Relaxed structures from a DFT study of interstitial O in amorphous In-Ga oxide (In:Ga = 1:2)

They can include metastable forms and reference structures, such as a clean host or a free molecule. Learned potentials proposed many of the starting structures, and made any amorphous part.

A periodic cell (Ga48In24O109, charge -2), relaxed in HSE06:
181
Lattice="13.0972 0 0 0 13.0972 0 0 0 13.0972" pbc="T T T"
O 10.555 9.427 0.029
O 0.815 6.028 0.172
O 3.125 9.017 0.318
O 8.29 10.815 0.357
Ga 10.159 11.189 0.37
Ga 13.049 1.791 0.526
O 0.663 10.472 0.649
O 11.115 12.754 0.616
Ga 2.699 3.261 0.846
In 4.52 0.137 0.851
O 3.65 5.743 0.871
O 5.707 11.502 0.943
Ga 8.457 6.043 1.01
O 6.732 5.688 1.118
O 12.5 8.074 1.186
O 6.248 1.449 1.302
Ga 11.155 4.228 1.345
O 0.668 0.44 1.494
O 3.134 1.568 1.452
O 11.583 2.47 1.478
O 9.037 7.755 1.649
In 10.055 1.086 1.844
O 9.411 4.638 1.817
Ga 0.079 6.564 1.937
In 1.881 9.249 2.1
Ga 6.982 10.825 2.089
In 12.742 11.824 2.116
In 10.919 8.718 2.395
O 10.879 10.832 2.382
O 3.306 12.223 2.402
O 12.529 4.895 2.455
O 6.754 9.004 2.454
O 2.521 4.045 2.553
Ga 3.081 5.84 2.58
O 1.74 7.14 2.554
Ga 2.113 0.515 2.684
Ga 6.77 2.055 2.918
O 8.286 11.779 2.998
O 8.603 1.826 3.098
O 3.641 9.498 3.214
Ga 8.173 8.104 3.341
O 11.234 0.157 3.399
O 6.704 3.82 3.395
O 0.676 10.306 3.409
Ga 8.458 4.466 3.478
O 11.87 7.214 3.536
O 4.503 6.319 3.62
Ga 4.082 11.216 3.721
O 5.891 11.284 3.743
O 8.369 6.253 3.836
In 5.186 8.279 3.773
Ga 10.029 11.82 3.946
O 0.67 12.857 3.95
O 9.592 9.096 4.042
O 5.984 0.986 4.22
O 2.765 1.362 4.195
O 0.392 2.652 4.173
Ga 12.999 4.424 4.197
Ga 2.308 3.192 4.263
Ga 7.189 12.438 4.504
Ga 12.489 1.093 4.625
O 9.42 3.695 4.763
In 5.432 4.833 4.834
O 1.605 4.902 4.875
O 6.998 7.986 4.868
Ga 1.185 11.332 4.858
Ga 9.175 1.753 4.993
O 4.055 3.324 4.978
O 8.947 12.993 5.011
Ga 4.377 1.487 5.059
Ga 11.284 6.808 5.205
O 3.026 11.563 5.241
O 11.017 2.005 5.397
O 11.842 5.039 5.471
O 10.884 11.248 5.596
Ga 8.005 6.541 5.752
O 4.906 9.102 5.792
O 7.092 4.984 6.035
O 9.707 7.122 6.107
O 2.107 7.921 6.099
In 10.024 9.343 6.15
Ga 10.73 3.689 6.202
O 12.001 8.162 6.291
O 6.645 12.367 6.26
O 12.873 0.409 6.401
O 7.987 1.95 6.426
O 4.51 5.985 6.361
O 0.706 10.553 6.441
In 2.497 5.839 6.536
Ga 6.625 9.043 6.461
O 8.086 10.164 6.461
Ga 0.558 8.744 6.597
O 4.363 0.552 6.674
Ga 11.355 12.484 6.922
Ga 6.394 0.995 6.978
Ga 3.567 8.774 6.952
Ga 3.389 12.096 7.036
O 2.178 2.451 7.131
O 5.736 2.743 7.058
O 9.392 4.357 7.318
O 7.228 7.499 7.334
Ga 7.539 3.601 7.351
Ga 1.05 1.143 7.604
Ga 7.396 11.454 7.709
O 10.37 0.689 7.778
O 11.832 3.269 7.833
O 3.498 10.401 7.895
O 1.891 12.631 7.971
In 3.96 2.727 8.103
O 1.382 5.219 8.176
In 5.547 6.191 8.227
O 10.061 9.172 8.271
O 6.275 10.05 8.307
O 11.647 5.929 8.419
O 3.632 7.574 8.351
O 0.658 8.775 8.517
O 11.87 11.589 8.466
O 6.63 0.049 8.585
In 0.713 10.993 8.645
Ga 12.836 4.566 8.675
Ga 9.85 5.365 8.717
O 4.094 4.734 8.786
O 7.156 4.953 8.764
Ga 11.462 1.736 8.854
O 7.876 2.587 9.028
O 8.705 11.723 9.039
In 11.59 7.883 9.125
In 8.159 8.335 9.104
In 8.688 0.753 9.181
O 0.153 1.447 9.234
Ga 4.846 10.521 9.434
O 4.12 12.29 9.589
Ga 2.539 4.928 9.692
O 9.619 6.941 9.672
O 4.793 1.886 9.781
O 6.428 7.405 9.752
In 2.256 8.166 9.802
In 10.425 10.738 9.764
Ga 5.636 0.225 10.246
Ga 7.731 3.96 10.211
O 10.347 1.45 10.286
O 2.393 3.212 10.279
O 9.565 4.486 10.375
O 11.88 9.464 10.448
O 13.003 4.075 10.493
O 4.111 9.198 10.61
O 1.495 11.136 10.572
O 1.897 6.283 10.705
O 8.651 9.538 10.789
Ga 2.751 12.456 10.827
Ga 0.794 2.272 10.896
O 5.908 11.212 10.948
O 7.451 0.405 11.032
Ga 5.448 7.87 11.133
O 11.889 6.782 11.184
O 2.244 1.012 11.34
Ga 3.757 2.2 11.28
Ga 10.197 5.893 11.429
In 7.904 11.454 11.351
O 10.047 11.955 11.543
O 4.479 6.435 11.611
O 1.301 8.628 11.647
O 6.896 3.698 11.82
O 12.456 1.373 11.942
Ga 12.95 5.311 11.895
Ga 10.662 0.685 11.952
O 5.019 0.841 12.032
In 12.339 8.637 12.293
O 8.867 6.643 12.402
Ga 1.863 10.292 12.357
O 3.256 11.593 12.439
O 6.327 8.714 12.5
In 7.181 1.766 12.585
O 4.018 3.44 12.646
In 2.626 6.978 12.659
In 4.874 10.223 12.67
O 11.289 4.905 12.763
In 8.482 8.712 12.777
In 5.388 5.028 12.892
O 9.234 1.417 13.034
O 1.095 3.095 12.998
